Relaxed surfaces of MgScPt2 (Fm-3m)

Miller indices refer to the conventional cell with roughly a = 6.4 Å. A slab's termination, or an adsorbate's site, needn't be the most stable one. Unless it was free, the lattice is the bulk crystal's, which may come from another functional.

A (110) slab (7 Mg, 14 Pt and 7 Sc atoms), relaxed in r2SCAN:
28
Lattice="4.5501 0 0 0 6.4349 0 0 0 28.5504" pbc="T T F"
Mg 0 0 7.32
Sc 0 3.217 7.472
Pt 2.275 1.594 7.61
Pt 2.275 4.841 7.61
Sc 2.275 0 9.721
Pt 0 1.608 9.724
Mg 2.275 3.217 9.747
Pt 0 4.827 9.724
Mg 0 0 12.005
Pt 2.275 1.606 12.018
Sc 0 3.217 11.997
Pt 2.275 4.829 12.018
Sc 2.275 0 14.275
Pt 0 1.609 14.275
Mg 2.275 3.217 14.275
Pt 0 4.826 14.275
Mg 0 0 16.546
Pt 2.275 1.606 16.533
Pt 2.275 4.829 16.533
Sc 0 3.217 16.554
Sc 2.275 0 18.829
Pt 0 1.608 18.827
Mg 2.275 3.217 18.804
Pt 0 4.827 18.827
Pt 2.275 1.594 20.94
Pt 2.275 4.841 20.94
Sc 0 3.217 21.078
Mg 0 0 21.231

A (331) slab (14 Mg, 28 Pt and 14 Sc atoms), relaxed in r2SCAN:
56
Lattice="9.1003 0 0 2.2751 9.9168 0 0 0 25.2338" pbc="T T F"
Mg 2.27 9.864 7.541
Pt 9.235 8.223 8.07
Pt 4.434 8.252 8.06
Sc 6.807 6.837 8.197
Sc 2.305 6.741 8.298
Pt 4.593 5.17 8.731
Pt 9.067 5.249 8.731
Mg 2.211 3.617 8.771
Mg 6.89 3.61 8.761
Pt 9.102 2.008 9.374
Pt 4.549 2.271 9.404
Sc 2.369 0.532 9.57
Sc 6.725 0.516 9.564
Pt 6.818 8.82 10.023
Pt 2.276 8.922 10.115
Mg 4.535 7.268 10.472
Mg 9.118 7.291 10.492
Pt 2.271 5.714 10.842
Pt 6.834 5.725 10.752
Sc 9.093 4.159 11.132
Sc 4.558 4.189 11.185
Pt 2.26 2.634 11.48
Pt 6.841 2.602 11.475
Mg 4.547 1.071 11.829
Mg 9.103 1.062 11.885
Pt 4.562 9.417 12.167
Pt 9.089 9.449 12.189
Sc 2.272 7.836 12.644
Sc 6.829 7.822 12.59
Pt 9.112 6.209 13.045
Pt 4.538 6.241 13.067
Mg 6.822 4.679 13.349
Mg 2.278 4.67 13.405
Pt 4.565 3.107 13.754
Pt 9.084 3.139 13.759
Sc 2.267 1.552 14.048
Sc 6.832 1.582 14.102
Pt 4.554 0.027 14.392
Pt 9.092 0.016 14.482
Mg 9.083 8.367 14.742
Mg 4.565 8.39 14.762
Pt 6.824 6.736 15.118
Pt 2.282 6.838 15.211
Sc 4.456 5.209 15.664
Sc 9.201 5.225 15.67
Pt 2.276 3.47 15.829
Pt 6.824 3.733 15.86
Pt 6.859 0.492 16.502
Pt 2.232 0.572 16.503
Mg 4.614 2.124 16.463
Mg 9.036 2.131 16.472
Sc 6.796 8.917 16.936
Sc 2.293 8.821 17.037
Pt 4.666 7.407 17.174
Pt 8.966 7.435 17.163
Mg 6.831 5.794 17.692

A (111) slab (8 Mg, 16 Pt and 8 Sc atoms), relaxed in r2SCAN:
32
Lattice="4.5501 0 0 0 7.8811 0 0 0 29.7607" pbc="T T F"
Mg 0 0.062 7.542
Pt 0 2.557 8.615
Pt 2.275 6.76 8.566
Sc 0 5.249 9.171
Sc 2.275 1.414 9.327
Pt 2.275 4.049 10.209
Pt 0 7.854 10.303
Mg 0 2.653 11.207
Mg 2.275 6.601 11.19
Pt 0 5.272 12.04
Pt 2.275 1.337 12.119
Sc 0 0.009 13.032
Sc 2.275 3.96 12.984
Pt 0 2.624 13.98
Pt 2.275 6.583 13.96
Mg 2.275 1.322 14.91
Mg 0 5.245 14.851
Pt 2.275 3.944 15.781
Pt 0 7.866 15.801
Sc 2.275 6.559 16.729
Sc 0 2.607 16.777
Pt 0 5.23 17.642
Pt 2.275 1.296 17.721
Mg 2.275 3.915 18.554
Mg 0 7.848 18.571
Pt 2.275 6.595 19.458
Pt 0 2.519 19.551
Sc 0 5.153 20.434
Sc 2.275 1.318 20.59
Pt 2.275 4.01 21.145
Pt 0 7.689 21.194
Mg 2.275 6.506 22.219

A (211) slab (8 Mg, 16 Pt and 8 Sc atoms), relaxed in r2SCAN:
32
Lattice="4.5501 0 0 0 11.1455 0 0 0 24.0946" pbc="T T F"
Mg 0 0.018 7.406
Sc 0 5.607 7.575
Pt 0 2.814 7.705
Pt 0 8.423 7.725
Sc 2.275 1.898 8.681
Pt 2.275 4.732 8.746
Mg 2.275 7.511 8.675
Pt 2.275 10.309 8.713
Pt 0 0.941 10.09
Mg 0 3.736 10.145
Pt 0 6.51 10.12
Sc 0 9.329 10.098
Pt 2.275 2.751 11.349
Mg 2.275 11.133 11.33
Sc 2.275 5.571 11.374
Pt 2.275 8.336 11.381
Sc 0 1.86 12.721
Pt 0 4.68 12.746
Pt 0 10.24 12.714
Mg 0 7.443 12.765
Mg 2.275 3.695 13.949
Pt 2.275 0.92 13.974
Pt 2.275 6.489 14.005
Sc 2.275 9.247 13.997
Pt 0 2.699 15.348
Sc 0 5.533 15.413
Pt 0 8.267 15.382
Mg 0 11.065 15.42
Pt 2.275 4.617 16.39
Pt 2.275 10.153 16.37
Sc 2.275 1.823 16.52
Mg 2.275 7.412 16.689
